Relaxed structures from a DFT study of the aqueous oxidation of the Si-Ge bond of SiH2F-GeH3 (a cluster model of SiGe) by HO2⁻; 3 further explicit waters, multistep oxidation

They can include metastable forms and fragments. Learned potentials proposed many of the starting structures.

The reactants' complex (1 F, 1 Ge, 12 H, 5 O and 1 Si atoms, charge -1, singlet), relaxed in B3LYP-D4 in a continuum of water:
20
pbc="F F F"
F 2.022 -0.874 0.482
Si 2.663 0.515 -0.128
Ge 1.194 2.34 0.332
O -1.171 -1.118 -0.138
O -0.394 -2.351 0.006
O -1.229 -0.112 2.285
O -3.614 -1.963 -0.607
O -0.318 -0.14 -2.421
H 3.97 0.67 0.554
H 2.873 0.269 -1.572
H 0.852 2.365 1.834
H -0.107 2.244 -0.482
H 1.924 3.647 -0.036
H 0.503 -2.009 0.167
H -0.524 0.549 2.328
H -1.188 -0.477 1.344
H -2.675 -1.652 -0.408
H -3.982 -2.208 0.254
H -0.651 -0.492 -1.535
H -0.147 0.799 -2.259

The products' complex (1 F, 1 Ge, 12 H, 5 O and 1 Si atoms, charge -1, singlet), relaxed in B3LYP-D4 in a continuum of water:
20
pbc="F F F"
F 0.028 -0.382 -2.908
Si -0.074 0.71 -1.497
Ge -0.932 -2.277 -1.034
O -0.471 -0.597 -0.487
O -0.062 1.892 -0.161
O -1.893 0.004 1.811
O 1.887 1.88 1.653
O 1.562 -0.9 1.487
H 1.362 1.03 -1.723
H -1.231 1.375 -2.166
H 0.297 -2.968 -1.641
H -1.358 -2.954 0.281
H -2.107 -2.178 -2.017
H -0.916 2.005 0.284
H -1.222 0.187 2.485
H -1.371 -0.198 0.999
H 2.679 2.238 1.226
H 1.169 1.93 0.956
H 0.85 -0.838 0.816
H 1.803 0.041 1.635

An intermediate (1 F, 1 Ge, 12 H, 5 O and 1 Si atoms, charge -1, singlet), relaxed in B3LYP-D4 in a continuum of water:
20
pbc="F F F"
F 2.558 1.964 1.637
Si 1.86 0.704 0.607
Ge 1.045 2.455 -0.844
O 1.066 -0.468 -0.573
O 1.256 -1.855 -0.159
O -1.36 -0.384 -1.704
O -0.766 -2.262 1.626
O -2.92 -1.143 0.372
H 3.197 0.075 0.411
H 1.048 0.19 1.747
H -0.018 3.323 -0.119
H 0.396 2.033 -2.186
H 2.183 3.441 -1.217
H 0.516 -1.996 0.492
H -1.484 0.521 -2.028
H -0.451 -0.381 -1.292
H -0.569 -1.698 2.389
H -1.585 -1.872 1.227
H -2.423 -0.84 -0.433
H -3.547 -1.809 0.049

An intermediate (1 F, 1 Ge, 12 H, 5 O and 1 Si atoms, charge -1, singlet), relaxed in B3LYP-D4 in a continuum of water:
20
pbc="F F F"
F 1.424 0.683 -2.949
Si 1.22 0.106 -1.275
Ge 0.499 -2.039 -2.095
O -1.46 -1.27 1.154
O -2.295 -0.416 0.343
O 0.953 -0.406 0.491
O 0.597 1.607 2.214
O -2.081 1.846 1.807
H 2.673 0.33 -1.022
H 0.228 1.187 -1.034
H -1.028 -2.074 -2.376
H 1.165 -2.463 -3.432
H 0.756 -3.202 -1.1
H -2.29 0.439 0.857
H -0.53 -0.986 0.888
H 1.596 -1.06 0.806
H 1.129 2.359 1.915
H 0.801 0.869 1.572
H -1.099 1.851 1.96
H -2.258 2.639 1.278

An intermediate (1 F, 1 Ge, 12 H, 5 O and 1 Si atoms, charge -1, singlet), relaxed in B3LYP-D4 in a continuum of water:
20
pbc="F F F"
F 3.504 1.951 -0.648
Si 2.482 0.864 0.015
Ge -0.099 -2.175 1.045
O -2.68 0.236 -0.509
O -3.027 -0.71 0.524
O 0.986 1.208 -0.53
O -1.26 2.08 0.811
O -0.427 -0.45 -1.998
H 2.571 1.105 1.464
H 2.962 -0.453 -0.436
H 0.446 -3.473 1.803
H 1.113 -1.232 1.497
H 0.575 -2.563 -0.363
H -2.158 -1.197 0.707
H -0.123 -1.312 -1.659
H -2.237 0.978 -0.002
H -0.394 1.87 0.389
H -1.445 3 0.569
H 0.498 0.575 -1.148
H -1.285 -0.302 -1.532
